Relaxed surfaces of BaGeB2O6 (R-3)

Miller indices refer to the conventional cell with roughly a = 4.9 Å, c = 16.7 Å. A slab's termination, or an adsorbate's site, needn't be the most stable one. Unless it was free, the lattice is the bulk crystal's, which may come from another functional.

A (10-14) slab (8 B, 4 Ba, 4 Ge and 24 O atoms), relaxed in r2SCAN+rVV10:
40
Lattice="4.8447 0 0 0 8.0034 0 0 0 27.1393" pbc="T T F"
O 4.659 0.217 8.276
O 1.015 4.235 8.604
B 0.048 1.396 8.835
Ba 2.323 7.2 8.934
O 1.405 1.735 9.103
O 3.519 4.701 9.074
Ge 2.394 3.257 9.341
O 3.912 2.204 9.441
B 0.03 4.829 9.363
O 0.433 5.735 10.313
O 2.087 3.398 11.118
O 3.359 7.177 11.519
Ba 4.738 2.065 12.028
B 2.441 4.458 11.951
O 1.083 7.676 11.987
Ge 0 6.15 12.079
O 3.77 4.608 12.23
B 2.415 7.793 12.315
O 1.487 5.122 12.656
O 2.812 0.716 13.244
O 4.455 6.493 13.895
O 0.935 2.087 14.483
B 0.007 7.42 14.824
O 3.497 2.601 14.909
Ge 2.422 1.059 15.06
Ba 2.529 5.144 15.111
B 4.826 2.751 15.189
O 1.34 7.537 15.152
O 3.908 0.032 15.62
O 0.335 3.811 16.022
O 1.99 1.474 16.826
O 3.355 5.005 17.699
B 2.392 2.38 17.777
Ge 0.028 3.952 17.798
O 1.017 5.474 18.036
O 3.748 2.508 18.065
Ba 0.1 0.009 18.206
B 2.375 5.813 18.304
O 1.407 2.974 18.536
O 2.608 6.992 18.863

A (0001) slab (12 B, 6 Ba, 6 Ge and 36 O atoms), relaxed in r2SCAN+rVV10:
60
Lattice="4.8447 0 0 0 8.3912 0 0 0 32.9709" pbc="T T F"
Ba 4.754 8.283 8.441
O 2.16 8.321 9.5
O 1.291 2.419 9.578
O 1.259 6.142 9.625
O 3.869 1.815 9.671
B 4.83 2.822 9.762
O 4.4 4.09 9.845
B 2.332 6.953 9.771
O 3.623 6.562 9.857
Ge 2.378 1.464 10.731
Ge 4.83 5.526 10.859
O 3.434 0.31 11.819
O 0.873 0.992 11.772
B 4.773 8.386 11.782
O 2.743 2.833 11.921
B 2.481 4.18 11.867
O 1.189 4.615 11.938
O 0.331 7.083 11.921
O 3.5 5.07 12.102
Ba 0.019 2.824 13.62
Ba 2.412 6.981 13.636
O 1.476 0.408 15.385
O 3.761 1.067 15.368
O 2.048 2.716 15.378
O 3.894 4.604 15.391
O 1.331 5.258 15.379
O 4.468 6.911 15.386
B 2.429 1.397 15.47
B 0 5.592 15.479
Ge 0 0 16.485
Ge 2.422 4.196 16.485
B 0 2.799 17.492
B 2.416 6.994 17.501
O 0.377 1.48 17.585
O 3.514 3.133 17.592
O 0.951 3.787 17.58
O 2.797 5.676 17.593
O 1.084 7.324 17.603
O 3.368 7.983 17.586
Ba 2.432 1.41 19.335
Ba 4.826 5.567 19.351
O 1.345 3.321 20.869
O 4.514 1.309 21.05
O 3.655 3.777 21.033
O 2.102 5.558 21.05
B 2.364 4.211 21.104
B 0.072 0.005 21.189
O 3.971 7.399 21.199
O 1.411 8.081 21.152
Ge 0.014 2.865 22.112
Ge 2.467 6.927 22.24
O 1.222 1.829 23.114
O 0.445 4.301 23.126
B 2.512 1.438 23.2
B 0.014 5.569 23.209
O 3.586 2.25 23.346
O 0.975 6.577 23.3
O 3.553 5.972 23.393
O 2.685 0.07 23.471
Ba 0.091 0.109 24.53

A (10-14) slab (12 B, 6 Ba, 6 Ge and 36 O atoms), relaxed in r2SCAN+rVV10 with the first 20 atoms held:
60
Lattice="4.8447 0 0 0 8.0034 0 0 0 33.1403" pbc="T T F"
O 4.464 6.383 13.901
O 0.95 2.147 14.59
B 0 7.372 14.777
Ge 2.422 1.069 15.07
O 3.513 2.608 15.062
Ba 2.422 5.071 15.07
O 1.331 7.533 15.078
B 0 2.77 15.363
O 3.894 7.995 15.55
O 0.381 3.759 16.239
O 2.041 1.312 16.901
O 3.373 5.079 17.59
B 2.422 2.301 17.777
Ba 0 0 18.07
O 3.754 2.463 18.078
Ge 0 4.002 18.07
O 1.091 5.541 18.062
B 2.422 5.703 18.364
O 1.472 2.924 18.551
O 2.804 6.691 19.239
O 4.7 0.215 8.294
O 1.075 4.267 8.594
B 0.113 1.405 8.818
Ba 2.372 7.19 8.924
O 1.492 1.743 8.979
O 3.568 4.696 9.031
Ge 2.458 3.252 9.298
B 0.076 4.84 9.34
O 4.006 2.22 9.462
O 0.437 5.767 10.292
O 2.097 3.368 11.064
O 3.359 7.19 11.552
B 2.44 4.431 11.894
O 1.078 7.666 12.04
Ba 4.789 2.088 12.086
Ge 4.843 6.132 12.066
O 3.768 4.591 12.164
B 2.414 7.814 12.337
O 1.477 5.072 12.606
O 2.794 0.789 13.233
O 4.473 4.281 19.907
O 0.945 -0.001 20.535
B 0.008 5.26 20.803
O 3.499 0.479 20.977
Ba 2.478 2.983 21.054
O 1.344 5.409 21.1
Ge 2.424 6.943 21.074
B 4.827 0.64 21.246
O 3.908 5.884 21.588
O 0.326 1.702 22.076
O 1.985 7.307 22.848
O 3.261 2.85 23.679
B 2.346 0.23 23.8
Ge 4.809 1.819 23.842
O 3.699 0.375 24.109
O 0.93 3.328 24.161
Ba 0.05 5.885 24.216
B 2.31 3.666 24.322
O 1.347 0.804 24.546
O 2.567 4.856 24.846
